Relaxed structures from a DFT study of atomic Cl adsorbed on chlorinated α-Al2O3(0001), with 5.1 terminal Cl and 5.1 bridging OH per nm²

They can include metastable forms and reference structures, such as a clean host or a free molecule. Learned potentials proposed many of the starting structures, and made any amorphous part.

A slab (Al56Cl15H14O84, net moment 1 μB), relaxed in r2SCAN+rVV10 with the first 49 atoms held:
169
Lattice="12.5758 0 0 -6.2879 10.891 0 0 0 29" pbc="T T F"
Cl 7.958 1.451 5
Cl 3.473 2.996 5
Cl -1.035 4.543 5
Cl 7.07 6.114 5
Cl 2.557 7.667 5
Cl -1.926 9.218 5
Cl 6.163 10.778 5.001
H 1.761 1.189 6.833
H 9.84 2.751 6.829
H 5.354 4.301 6.833
H 0.86 5.86 6.831
H -3.632 7.416 6.831
H 4.453 8.972 6.831
H -0.038 10.528 6.832
Al 7.937 1.525 7.087
Al 3.446 3.079 7.087
Al -1.046 4.635 7.087
Al 7.04 6.192 7.087
Al 2.547 7.748 7.087
Al -1.944 9.303 7.087
Al 6.141 10.86 7.087
O 1.212 1.088 7.631
O 9.296 2.645 7.631
O 4.805 4.2 7.631
O 0.312 5.756 7.629
O -4.177 7.312 7.631
O 3.905 8.868 7.629
O -0.585 10.424 7.63
O 10.987 0.624 7.8
O 3.785 1.535 7.829
O 6.496 2.179 7.801
O -0.706 3.09 7.828
O 2.005 3.735 7.8
O 7.378 4.646 7.828
O -2.487 5.291 7.801
O 2.886 6.202 7.827
O 5.598 6.847 7.8
O -1.605 7.758 7.828
O 1.106 8.403 7.801
O 6.479 9.314 7.828
O -3.385 9.959 7.801
O 1.988 10.87 7.827
Al 5.338 1.126 8.641
Al 0.847 2.682 8.64
Al 8.931 4.238 8.641
Al 4.44 5.794 8.639
Al -0.051 7.349 8.64
Al -4.543 8.906 8.641
Al 3.542 10.462 8.64
Al 2.736 0.52 8.988
Al 10.819 2.076 8.984
Al 6.327 3.632 8.986
Al 1.837 5.189 8.987
Al -2.656 6.745 8.985
Al 5.429 8.3 8.986
Al 0.938 9.855 8.987
O 4.31 0.077 9.884
O 6.746 0.545 9.914
O 9.609 0.964 9.922
O -0.183 1.634 9.878
O 2.256 2.103 9.913
O 5.118 2.52 9.923
O 7.899 3.19 9.879
O 10.339 3.656 9.907
O 0.627 4.076 9.921
O 3.408 4.747 9.882
O 5.846 5.214 9.912
O 8.71 5.632 9.921
O -1.081 6.303 9.877
O 1.359 6.771 9.914
O 4.218 7.186 9.924
O 7.002 7.858 9.878
O -3.134 8.326 9.913
O -0.269 8.744 9.925
O 2.509 9.414 9.881
O 4.949 9.882 9.91
O -4.762 10.3 9.923
Al 12.562 0.003 10.733
Al 8.07 1.558 10.736
Al 3.582 3.115 10.737
Al -0.913 4.672 10.728
Al 7.171 6.227 10.735
Al 2.681 7.786 10.742
Al -1.807 9.336 10.742
Al 0.918 2.587 11.243
Al 8.998 4.142 11.24
Al 4.505 5.699 11.245
Al 0.021 7.255 11.246
Al -4.471 8.81 11.244
Al 3.607 10.366 11.244
Al 5.41 1.023 11.251
O 8.358 0.069 12.062
O 11.223 0.489 12.067
O 1.089 0.956 12.102
O 3.87 1.624 12.06
O 6.731 2.045 12.07
O 9.17 2.513 12.098
O -0.623 3.179 12.053
O 2.241 3.601 12.072
O 4.679 4.068 12.103
O 7.46 4.737 12.057
O -2.252 5.153 12.054
O 0.195 5.622 12.098
O 2.966 6.293 12.072
O 5.833 6.712 12.068
O 8.274 7.178 12.101
O -1.519 7.853 12.056
O 1.339 8.264 12.084
O 3.785 8.73 12.092
O 6.565 9.405 12.054
O -3.147 9.825 12.07
O -0.702 10.286 12.12
Al 2.662 0.514 13.002
Al 10.742 2.072 12.994
Al 6.251 3.627 13
Al 1.759 5.184 13.011
Al -2.725 6.735 12.992
Al 5.354 8.292 12.992
Al 0.874 9.844 13.04
Al 8.133 1.468 13.331
Al 3.647 3.021 13.335
Al -0.844 4.576 13.32
Al 7.243 6.133 13.334
Al 2.747 7.695 13.345
Al -1.74 9.243 13.342
Al -6.228 10.801 13.33
O 9.688 1.063 14.148
O 6.982 0.423 14.194
O 2.489 1.972 14.183
O 5.199 2.611 14.156
O -1.999 3.529 14.176
O 0.702 4.168 14.156
O 6.084 5.084 14.181
O 8.795 5.718 14.152
O 1.588 6.647 14.221
O 4.304 7.278 14.157
O -2.902 8.192 14.18
O -0.202 8.826 14.196
O 5.192 9.746 14.171
O -4.68 10.388 14.155
O -1.221 6.177 14.287
O 2.396 9.293 14.324
O -0.311 1.499 14.356
O 7.772 3.061 14.352
O 3.279 4.614 14.358
O 6.877 7.724 14.354
O -2.11 10.838 14.36
Al 5.536 1.069 14.905
Al 1.044 2.623 14.895
Al 9.135 4.175 14.894
Al 4.642 5.734 14.897
Al 0.133 7.282 14.924
Al -4.342 8.844 14.895
Al 3.744 10.405 14.859
H -1.763 6.067 15.089
H 11.722 1.385 15.156
H 7.228 2.953 15.151
H 2.748 4.496 15.165
H 6.327 7.618 15.15
H 1.937 9.097 15.199
H -2.656 10.733 15.159
Cl 5.496 1.165 16.992
Cl 1.039 2.716 16.984
Cl 9.117 4.238 16.984
Cl 4.631 5.803 16.986
Cl -0.393 6.914 16.989
Cl -4.35 8.927 16.984
Cl 3.898 10.599 16.961
Cl 1.61 8.707 17.081
